Relaxed structures: I-42d MgGeAs2(110) on P-4m2 AlInP2(100) [zincblende (110)]

1 cell of MgGeAs2(110) on 2 of AlInP2(100), with [1-1-1] along [011]; the film is strained by +2.8% and −4.8% in the plane and +0.2% along its normal. The learned potential PET-MAD placed the film on the substrate, for up to three pairs of terminations. DFT then relaxed up to 6 Å on each side of the interface, with the rest of the substrate held and the rest of the film rigid, and the same atoms of each slab alone.

The interface (10 Al, 22 As, 11 Ge, 10 In, 11 Mg and 20 P atoms), relaxed in r2SCAN+rVV10:
84
Lattice="3.9996 5.688 0 -3.9996 5.688 0 0 0 56" pbc="T T F"
P -2.005 3.937 7.196
P 1.995 3.938 7.196
In -0.006 5.266 7.779
In -0.006 10.954 7.779
P 0 1.528 9.334
P 0 7.216 9.334
Al -1.999 8.508 9.285
Al 2.001 8.508 9.285
P -1.999 4.105 11.327
P 2.001 4.105 11.327
In 0.002 5.67 11.375
In 0.002 11.358 11.375
P 0 1.55 13.343
Al -2 2.844 13.343
Al 2 2.844 13.343
P 0 7.238 13.343
In 0 0 15.342
P -2 4.138 15.342
P 2 4.138 15.342
In 0 5.688 15.342
P 0 1.55 17.342
Al -2 2.844 17.342
Al 2 2.844 17.342
P 0 7.238 17.342
In 0 0 19.342
P -2 4.138 19.342
P 2 4.138 19.342
In 0 5.688 19.342
P -0.004 1.55 21.337
Al 1.995 2.844 21.343
Al 1.996 8.524 21.32
P -0.005 7.225 21.371
P -2.031 4.149 23.285
P 2.013 4.143 23.345
In -0.005 0.031 23.361
In -0.012 5.672 23.386
Al 1.925 2.834 25.327
Al -1.956 2.881 25.276
P -0.032 1.557 25.352
P 0.001 7.234 25.437
As -1.979 4.325 27.223
As 1.926 4.339 27.34
Ge -0.093 5.768 27.293
Mg 0.022 0.177 27.395
As -0.073 7.182 29.282
Ge 1.978 2.929 29.373
Mg -2.04 3.061 29.433
As 0.014 1.536 29.576
As 2.051 4.343 31.368
Ge -0.029 0.123 31.54
Mg -0.018 5.866 31.52
As -2.098 4.372 31.657
As -0.111 1.52 33.522
Ge -2.036 2.971 33.635
Mg 1.962 3.021 33.634
As 0.037 7.211 33.745
As -1.958 4.365 35.629
Mg -0.033 0.175 35.74
Ge -0.032 5.816 35.739
As 1.892 4.364 35.853
As -0.111 7.208 37.735
Mg -2.038 3.021 37.847
Ge 1.964 2.971 37.847
As 0.037 1.523 37.958
As 2.042 4.365 39.841
Ge -0.032 0.128 39.951
Mg -0.033 5.863 39.953
As -2.108 4.364 40.066
As -0.111 1.52 41.947
Ge -2.036 2.971 42.06
Mg 1.962 3.021 42.06
As 0.037 7.211 42.171
As -1.944 4.349 44.091
Ge -0.006 5.804 44.149
Mg -0.039 0.167 44.152
As 1.903 4.328 44.285
As -0.079 7.238 46.109
Ge 1.931 2.914 46.293
As -0.029 1.492 46.406
Mg -2.041 3.094 46.418
Ge 0.14 11 47.911
Mg -0.014 5.527 48.014
As 2.134 4.095 48.417
As -2.059 4.238 48.819

The strained slab of I-42d MgGeAs2(110) alone (22 As, 11 Ge and 11 Mg atoms), relaxed in r2SCAN+rVV10:
44
Lattice="3.9996 5.688 0 -3.9996 5.688 0 0 0 35.84" pbc="T T F"
As -2.003 4.226 6.934
As 1.782 4.092 7.358
Mg -0.062 11.213 7.742
Ge -0.222 5.33 7.846
As -0.043 7.196 9.345
Mg -2.006 3.109 9.353
Ge 1.986 2.926 9.479
As 0.011 1.538 9.657
As 2.025 4.33 11.483
Ge -0.063 0.112 11.623
Mg -0.032 5.861 11.607
As -2.128 4.349 11.679
As -0.121 1.522 13.595
Ge -2.045 2.972 13.707
Mg 1.952 3.022 13.707
As 0.027 7.212 13.818
As -1.968 4.366 15.701
Mg -0.043 0.176 15.813
Ge -0.041 5.817 15.811
As 1.882 4.366 15.925
As -0.121 7.21 17.807
Mg -2.048 3.022 17.919
Ge 1.954 2.972 17.92
As 0.027 1.524 18.03
As 2.032 4.366 19.914
Ge -0.041 0.129 20.024
Mg -0.043 5.864 20.026
As -2.118 4.366 20.138
As -0.121 1.522 22.02
Ge -2.045 2.972 22.133
Mg 1.952 3.022 22.132
As 0.027 7.212 22.243
Mg -0.048 0.168 24.224
As -1.954 4.35 24.164
Ge -0.016 5.805 24.221
As 1.893 4.33 24.357
As -0.089 7.239 26.181
Ge 1.921 2.915 26.366
As -0.039 1.493 26.478
Mg -2.051 3.095 26.491
Ge 0.13 11.002 27.984
Mg -0.024 5.528 28.086
As 2.124 4.096 28.489
As -2.068 4.24 28.892

The interface (10 Al, 22 As, 11 Ge, 10 In, 11 Mg and 20 P atoms), relaxed in r2SCAN+rVV10:
84
Lattice="3.9996 5.688 0 -3.9996 5.688 0 0 0 56" pbc="T T F"
P -0.003 1.447 7.084
P -0.003 7.135 7.084
Al -2.002 8.162 7.758
Al 1.998 8.162 7.758
In 0.002 0.021 9.209
In 0.002 5.709 9.209
P -2 4.163 9.376
P 2 4.163 9.376
P 0.001 1.526 11.296
P 0.001 7.214 11.296
Al -1.999 8.517 11.353
Al 2.001 8.517 11.353
In 0 0 13.325
P -2 4.138 13.325
P 2 4.138 13.325
In 0 5.688 13.325
P 0 1.55 15.325
Al -2 2.844 15.325
Al 2 2.844 15.325
P 0 7.238 15.325
In 0 0 17.325
P -2 4.138 17.325
P 2 4.138 17.325
In 0 5.688 17.325
P 0 1.55 19.324
Al -2 2.844 19.324
Al 2 2.844 19.324
P 0 7.238 19.324
In 0.003 0.01 21.343
P -1.997 4.138 21.342
P 2.001 4.154 21.288
In 0.002 5.691 21.325
Al 2.004 2.875 23.279
P -0.014 7.254 23.313
Al 2 8.512 23.335
P 0.019 1.555 23.362
P 1.981 4.162 25.22
P -1.981 4.159 25.348
In 0.044 5.721 25.32
In 3.953 5.677 25.363
Mg 2.062 3.032 27.422
Ge 1.927 8.579 27.352
As -0.041 1.52 27.531
As 0.046 7.158 27.461
As -2.033 4.351 29.319
Ge 0.015 0.081 29.516
Mg 0.023 5.854 29.621
As 2.074 4.342 29.662
As 0.098 1.492 31.505
Ge 2.028 2.945 31.644
Mg -1.96 3.04 31.586
As -0.029 7.215 31.789
As 1.954 4.344 33.631
Mg 0.027 0.156 33.744
Ge 0.03 5.794 33.744
As -1.898 4.347 33.855
As 0.107 7.189 35.738
Ge -1.966 2.951 35.848
Mg 2.032 2.999 35.85
As -0.043 1.5 35.962
As -2.046 4.344 37.844
Ge 0.03 0.106 37.957
Mg 0.027 5.844 37.956
As 2.102 4.347 38.067
As 0.107 1.501 39.951
Mg -1.967 2.999 40.063
Ge 2.034 2.951 40.061
As -0.043 7.188 40.175
As 1.954 4.344 42.057
Mg 0.027 0.156 42.169
Ge 0.03 5.794 42.17
As -1.898 4.347 42.28
As 0.121 7.173 44.201
Ge -1.94 2.939 44.258
Mg 2.027 2.991 44.261
As -0.032 1.464 44.394
As -2.013 4.373 46.218
Ge -0.003 0.049 46.402
As 2.036 4.316 46.515
Mg 0.024 5.917 46.528
Ge -1.795 8.136 48.021
Mg 2.051 8.35 48.123
As 0.199 1.231 48.526
As 0.007 7.062 48.929
